Relaxed structures from a DFT study of Al(CH3)Cl adsorbed on Mo(111)

They can include metastable forms and reference structures, such as a clean host or a free molecule. Learned potentials proposed many of the starting structures, and made any amorphous part.

A slab (AlCClH3Mo84), relaxed in rev-vdW-DF2 with the first 42 atoms held:
90
Lattice="11.7814 0 0 -5.8907 10.203 0 0 0 27.5" pbc="T T F"
Mo 9.257 0.486 6
Mo 1.683 1.943 6
Mo 5.891 3.401 6
Mo -1.683 4.859 6
Mo 2.525 6.316 6
Mo 6.732 7.774 6
Mo -0.841 9.231 6
Mo 6.732 0.972 6.909
Mo -0.841 2.429 6.909
Mo 3.366 3.887 6.909
Mo 7.574 5.344 6.909
Mo 0 6.802 6.909
Mo 4.208 8.26 6.909
Mo -3.366 9.717 6.909
Mo 0 0 7.818
Mo 4.208 1.458 7.818
Mo 8.415 2.915 7.818
Mo 0.842 4.373 7.818
Mo 5.049 5.83 7.818
Mo -2.525 7.288 7.818
Mo 1.683 8.745 7.818
Mo 9.257 0.486 8.727
Mo 1.683 1.943 8.727
Mo 5.891 3.401 8.727
Mo -1.683 4.859 8.727
Mo 2.525 6.316 8.727
Mo 6.732 7.774 8.727
Mo -0.841 9.231 8.727
Mo 6.732 0.972 9.636
Mo -0.841 2.429 9.636
Mo 3.366 3.887 9.636
Mo 7.574 5.344 9.636
Mo 0 6.802 9.636
Mo 4.208 8.26 9.636
Mo -3.366 9.717 9.636
Mo 0 0 10.545
Mo 4.208 1.458 10.545
Mo 8.415 2.915 10.545
Mo 0.842 4.373 10.545
Mo 5.049 5.83 10.545
Mo -2.525 7.288 10.545
Mo 1.683 8.745 10.545
Mo 9.259 0.484 11.468
Mo 1.677 1.948 11.467
Mo 5.89 3.402 11.455
Mo -1.679 4.862 11.469
Mo 2.524 6.319 11.469
Mo 6.733 7.775 11.468
Mo -0.842 9.224 11.467
Mo 6.733 0.963 12.392
Mo -0.841 2.428 12.397
Mo 3.358 3.884 12.398
Mo 7.577 5.343 12.393
Mo -0.004 6.793 12.405
Mo 4.202 8.256 12.405
Mo -3.367 9.711 12.39
Mo 4.2 1.445 13.25
Mo 0.003 0.007 13.29
Mo 8.419 2.911 13.254
Mo 0.85 4.369 13.3
Mo 5.046 5.833 13.281
Mo -2.543 7.276 13.298
Mo 1.669 8.755 13.288
Mo 5.892 3.373 14.172
Mo 9.255 0.507 14.28
Mo 1.72 1.943 14.284
Mo -1.699 4.827 14.286
Mo 2.522 6.328 14.3
Mo 6.709 7.777 14.294
Mo -0.868 9.228 14.274
Mo 6.717 0.981 15.031
Mo -0.841 2.431 15.025
Mo -0.019 6.795 15.019
Mo 4.184 8.301 15.022
Mo -3.364 9.72 15.023
Mo 3.395 3.874 15.053
Mo 7.558 5.321 15.05
Mo 0.001 0.014 15.738
Mo 0.844 4.38 15.746
Mo 5.038 5.839 15.742
Mo -2.546 7.287 15.748
Mo 1.657 8.757 15.736
Mo 4.169 1.387 15.851
Mo 8.42 2.877 15.861
Al 5.977 3.453 16.816
C 7.757 3.159 18.032
H 8.67 3.8 18.006
Cl 4.662 2.061 18.207
H 8.012 2.146 18.395
H 7.146 3.63 18.825

A slab (AlCClH3Mo84), relaxed in rev-vdW-DF2 with the first 42 atoms held:
90
Lattice="11.7814 0 0 -5.8907 10.203 0 0 0 27.5" pbc="T T F"
Mo 9.257 0.486 6
Mo 1.683 1.943 6
Mo 5.891 3.401 6
Mo -1.683 4.859 6
Mo 2.525 6.316 6
Mo 6.732 7.774 6
Mo -0.841 9.231 6
Mo 6.732 0.972 6.909
Mo -0.841 2.429 6.909
Mo 3.366 3.887 6.909
Mo 7.574 5.344 6.909
Mo 0 6.802 6.909
Mo 4.208 8.26 6.909
Mo -3.366 9.717 6.909
Mo 0 0 7.818
Mo 4.208 1.458 7.818
Mo 8.415 2.915 7.818
Mo 0.842 4.373 7.818
Mo 5.049 5.83 7.818
Mo -2.525 7.288 7.818
Mo 1.683 8.745 7.818
Mo 9.257 0.486 8.727
Mo 1.683 1.943 8.727
Mo 5.891 3.401 8.727
Mo -1.683 4.859 8.727
Mo 2.525 6.316 8.727
Mo 6.732 7.774 8.727
Mo -0.841 9.231 8.727
Mo 6.732 0.972 9.636
Mo -0.841 2.429 9.636
Mo 3.366 3.887 9.636
Mo 7.574 5.344 9.636
Mo 0 6.802 9.636
Mo 4.208 8.26 9.636
Mo -3.366 9.717 9.636
Mo 0 0 10.545
Mo 4.208 1.458 10.545
Mo 8.415 2.915 10.545
Mo 0.842 4.373 10.545
Mo 5.049 5.83 10.545
Mo -2.525 7.288 10.545
Mo 1.683 8.745 10.545
Mo 9.264 0.488 11.465
Mo 1.679 1.946 11.47
Mo 5.893 3.403 11.467
Mo -1.683 4.859 11.468
Mo 2.523 6.31 11.468
Mo 6.729 7.775 11.468
Mo -0.843 9.23 11.454
Mo 6.734 0.969 12.393
Mo -0.839 2.426 12.403
Mo 3.359 3.883 12.398
Mo 7.572 5.337 12.402
Mo 0.002 6.792 12.398
Mo 4.208 8.256 12.392
Mo -3.373 9.717 12.391
Mo 4.202 1.463 13.256
Mo 8.407 2.902 13.288
Mo 0.833 4.384 13.299
Mo 5.034 5.83 13.289
Mo -2.532 7.287 13.28
Mo 1.69 8.745 13.251
Mo -5.88 10.198 13.301
Mo -0.83 9.243 14.176
Mo 9.261 0.466 14.273
Mo 1.705 1.947 14.289
Mo 5.862 3.387 14.276
Mo -1.704 4.851 14.295
Mo 2.499 6.35 14.29
Mo 6.729 7.757 14.293
Mo 6.723 0.954 15.028
Mo -0.841 2.418 15.02
Mo 3.354 3.888 15.024
Mo 7.538 5.306 15.017
Mo 4.191 8.259 15.025
Mo -0.016 6.831 15.053
Mo -3.352 9.712 15.054
Mo 8.399 2.892 15.737
Mo 0.813 4.373 15.746
Mo 5.025 5.823 15.738
Mo -2.546 7.277 15.745
Mo 5.885 10.189 15.749
Mo 1.741 8.752 15.85
Mo 4.213 1.483 15.855
Al -0.956 9.288 16.821
C 4.292 0.766 18.035
H 3.291 1.257 17.994
Cl 0.9 8.843 18.208
H 5.05 1.479 18.406
H 4.161 0.005 18.826

A slab (AlCClH3Mo84), relaxed in rev-vdW-DF2 with the first 42 atoms held:
90
Lattice="11.7814 0 0 -5.8907 10.203 0 0 0 27.5" pbc="T T F"
Mo 9.257 0.486 6
Mo 1.683 1.943 6
Mo 5.891 3.401 6
Mo -1.683 4.859 6
Mo 2.525 6.316 6
Mo 6.732 7.774 6
Mo -0.841 9.231 6
Mo 6.732 0.972 6.909
Mo -0.841 2.429 6.909
Mo 3.366 3.887 6.909
Mo 7.574 5.344 6.909
Mo 0 6.802 6.909
Mo 4.208 8.26 6.909
Mo -3.366 9.717 6.909
Mo 0 0 7.818
Mo 4.208 1.458 7.818
Mo 8.415 2.915 7.818
Mo 0.842 4.373 7.818
Mo 5.049 5.83 7.818
Mo -2.525 7.288 7.818
Mo 1.683 8.745 7.818
Mo 9.257 0.486 8.727
Mo 1.683 1.943 8.727
Mo 5.891 3.401 8.727
Mo -1.683 4.859 8.727
Mo 2.525 6.316 8.727
Mo 6.732 7.774 8.727
Mo -0.841 9.231 8.727
Mo 6.732 0.972 9.636
Mo -0.841 2.429 9.636
Mo 3.366 3.887 9.636
Mo 7.574 5.344 9.636
Mo 0 6.802 9.636
Mo 4.208 8.26 9.636
Mo -3.366 9.717 9.636
Mo 0 0 10.545
Mo 4.208 1.458 10.545
Mo 8.415 2.915 10.545
Mo 0.842 4.373 10.545
Mo 5.049 5.83 10.545
Mo -2.525 7.288 10.545
Mo 1.683 8.745 10.545
Mo 9.263 0.487 11.468
Mo 1.68 1.944 11.465
Mo 5.893 3.402 11.46
Mo -1.681 4.863 11.469
Mo 2.523 6.311 11.47
Mo 6.729 7.774 11.47
Mo -0.84 9.231 11.461
Mo 6.739 0.974 12.387
Mo -0.838 2.426 12.375
Mo 3.366 3.888 12.389
Mo 7.569 5.338 12.393
Mo -0.005 6.798 12.391
Mo 4.208 8.254 12.391
Mo -3.364 9.706 12.393
Mo 11.771 0.006 13.312
Mo 4.22 1.453 13.285
Mo 8.437 2.918 13.29
Mo 0.826 4.365 13.315
Mo 5.036 5.814 13.295
Mo -2.546 7.303 13.301
Mo 1.675 8.74 13.283
Mo 1.676 1.939 14.202
Mo -1.7 4.856 14.244
Mo 9.253 0.506 14.253
Mo 5.891 3.398 14.266
Mo 2.518 6.303 14.294
Mo 6.721 7.777 14.292
Mo -0.846 9.221 14.278
Mo 6.781 0.977 15.009
Mo 7.568 5.327 15.019
Mo -0.025 6.813 15.015
Mo 4.183 8.245 15.012
Mo -0.834 2.425 15.123
Mo 3.349 3.856 15.065
Mo -3.373 9.742 15.069
Mo 4.299 1.438 15.743
Mo 1.681 8.731 15.732
Mo 8.37 2.938 15.804
Mo 0.841 4.463 15.783
Mo 5.043 5.817 15.751
Mo -2.54 7.29 15.754
Mo 5.861 10.102 15.784
Al 1.811 1.908 16.849
Cl 10.12 2.666 17.511
C 1.472 1.955 18.807
H 0.725 1.207 19.112
H 1.116 2.944 19.135
H 2.415 1.735 19.332

A slab (AlCClH3Mo84), relaxed in rev-vdW-DF2 with the first 42 atoms held:
90
Lattice="11.7814 0 0 -5.8907 10.203 0 0 0 27.5" pbc="T T F"
Mo 9.257 0.486 6
Mo 1.683 1.943 6
Mo 5.891 3.401 6
Mo -1.683 4.859 6
Mo 2.525 6.316 6
Mo 6.732 7.774 6
Mo -0.841 9.231 6
Mo 6.732 0.972 6.909
Mo -0.841 2.429 6.909
Mo 3.366 3.887 6.909
Mo 7.574 5.344 6.909
Mo 0 6.802 6.909
Mo 4.208 8.26 6.909
Mo -3.366 9.717 6.909
Mo 0 0 7.818
Mo 4.208 1.458 7.818
Mo 8.415 2.915 7.818
Mo 0.842 4.373 7.818
Mo 5.049 5.83 7.818
Mo -2.525 7.288 7.818
Mo 1.683 8.745 7.818
Mo 9.257 0.486 8.727
Mo 1.683 1.943 8.727
Mo 5.891 3.401 8.727
Mo -1.683 4.859 8.727
Mo 2.525 6.316 8.727
Mo 6.732 7.774 8.727
Mo -0.841 9.231 8.727
Mo 6.732 0.972 9.636
Mo -0.841 2.429 9.636
Mo 3.366 3.887 9.636
Mo 7.574 5.344 9.636
Mo 0 6.802 9.636
Mo 4.208 8.26 9.636
Mo -3.366 9.717 9.636
Mo 0 0 10.545
Mo 4.208 1.458 10.545
Mo 8.415 2.915 10.545
Mo 0.842 4.373 10.545
Mo 5.049 5.83 10.545
Mo -2.525 7.288 10.545
Mo 1.683 8.745 10.545
Mo 9.251 0.488 11.467
Mo 1.686 1.947 11.465
Mo 5.891 3.4 11.468
Mo -1.684 4.853 11.47
Mo 2.523 6.318 11.467
Mo 6.731 7.773 11.455
Mo -0.835 9.231 11.468
Mo 6.734 0.968 12.403
Mo -0.849 2.426 12.394
Mo 3.364 3.88 12.401
Mo 7.576 5.335 12.392
Mo 0 6.799 12.397
Mo 4.199 8.26 12.397
Mo -3.364 9.715 12.393
Mo -0.005 0.009 13.254
Mo 4.197 1.444 13.288
Mo 8.407 2.926 13.3
Mo 0.827 4.373 13.289
Mo 5.045 5.828 13.28
Mo -2.52 7.285 13.254
Mo 1.695 8.74 13.299
Mo 6.74 7.79 14.176
Mo 9.275 0.484 14.287
Mo 1.656 1.935 14.273
Mo 5.867 3.389 14.291
Mo -1.702 4.894 14.295
Mo 2.53 6.302 14.29
Mo -0.842 9.205 14.278
Mo 6.727 0.96 15.017
Mo -0.854 2.426 15.023
Mo 3.333 3.85 15.017
Mo -0.006 6.801 15.027
Mo -3.378 9.701 15.029
Mo 7.557 5.359 15.053
Mo 4.236 8.258 15.054
Mo 4.191 1.431 15.737
Mo 8.389 2.906 15.748
Mo 0.823 4.368 15.737
Mo 5.036 5.814 15.746
Mo 1.683 8.731 15.747
Mo -0.02 0.065 15.845
Mo -2.506 7.311 15.86
Al 6.797 7.673 16.82
H -2.599 6.355 17.996
C -3.226 7.277 18.036
Cl 6.087 9.444 18.204
H -2.631 8.126 18.416
H -3.967 7.035 18.821

A slab (AlCClH3Mo84), relaxed in rev-vdW-DF2 with the first 42 atoms held:
90
Lattice="11.7814 0 0 -5.8907 10.203 0 0 0 27.5" pbc="T T F"
Mo 9.257 0.486 6
Mo 1.683 1.943 6
Mo 5.891 3.401 6
Mo -1.683 4.859 6
Mo 2.525 6.316 6
Mo 6.732 7.774 6
Mo -0.841 9.231 6
Mo 6.732 0.972 6.909
Mo -0.841 2.429 6.909
Mo 3.366 3.887 6.909
Mo 7.574 5.344 6.909
Mo 0 6.802 6.909
Mo 4.208 8.26 6.909
Mo -3.366 9.717 6.909
Mo 0 0 7.818
Mo 4.208 1.458 7.818
Mo 8.415 2.915 7.818
Mo 0.842 4.373 7.818
Mo 5.049 5.83 7.818
Mo -2.525 7.288 7.818
Mo 1.683 8.745 7.818
Mo 9.257 0.486 8.727
Mo 1.683 1.943 8.727
Mo 5.891 3.401 8.727
Mo -1.683 4.859 8.727
Mo 2.525 6.316 8.727
Mo 6.732 7.774 8.727
Mo -0.841 9.231 8.727
Mo 6.732 0.972 9.636
Mo -0.841 2.429 9.636
Mo 3.366 3.887 9.636
Mo 7.574 5.344 9.636
Mo 0 6.802 9.636
Mo 4.208 8.26 9.636
Mo -3.366 9.717 9.636
Mo 0 0 10.545
Mo 4.208 1.458 10.545
Mo 8.415 2.915 10.545
Mo 0.842 4.373 10.545
Mo 5.049 5.83 10.545
Mo -2.525 7.288 10.545
Mo 1.683 8.745 10.545
Mo 9.257 0.485 11.456
Mo 1.686 1.942 11.468
Mo 5.885 3.406 11.467
Mo -1.677 4.861 11.467
Mo 2.527 6.311 11.469
Mo 6.734 7.771 11.467
Mo -0.845 9.232 11.467
Mo 6.727 0.97 12.393
Mo -0.838 2.429 12.396
Mo 3.361 3.887 12.405
Mo 7.57 5.339 12.393
Mo 0 6.794 12.398
Mo 4.204 8.248 12.392
Mo -3.365 9.714 12.402
Mo 4.218 1.459 13.29
Mo 8.403 2.923 13.253
Mo 0.827 4.363 13.298
Mo 5.042 5.845 13.299
Mo -2.526 7.277 13.291
Mo 1.671 8.737 13.252
Mo 5.889 10.199 13.281
Mo 9.232 0.488 14.175
Mo 1.691 1.931 14.294
Mo 5.893 3.417 14.275
Mo -1.711 4.819 14.283
Mo 2.5 6.338 14.289
Mo 6.737 7.783 14.294
Mo -0.827 9.217 14.276
Mo 6.743 0.968 15.031
Mo -0.869 2.401 15.049
Mo 3.363 3.894 15.021
Mo 7.571 5.333 15.026
Mo -0.007 6.792 15.024
Mo -3.327 9.707 15.019
Mo 4.19 8.276 15.052
Mo 4.216 1.46 15.738
Mo 0.834 4.355 15.744
Mo 5.044 5.835 15.748
Mo -2.522 7.269 15.738
Mo -5.888 10.197 15.744
Mo 8.355 2.96 15.844
Mo 1.637 8.743 15.862
Al 9.247 0.356 16.823
H 2.3 8.051 18.006
C 2.206 9.163 18.037
Cl 8.707 2.193 18.203
H 1.201 9.45 18.396
H 2.916 9.451 18.834
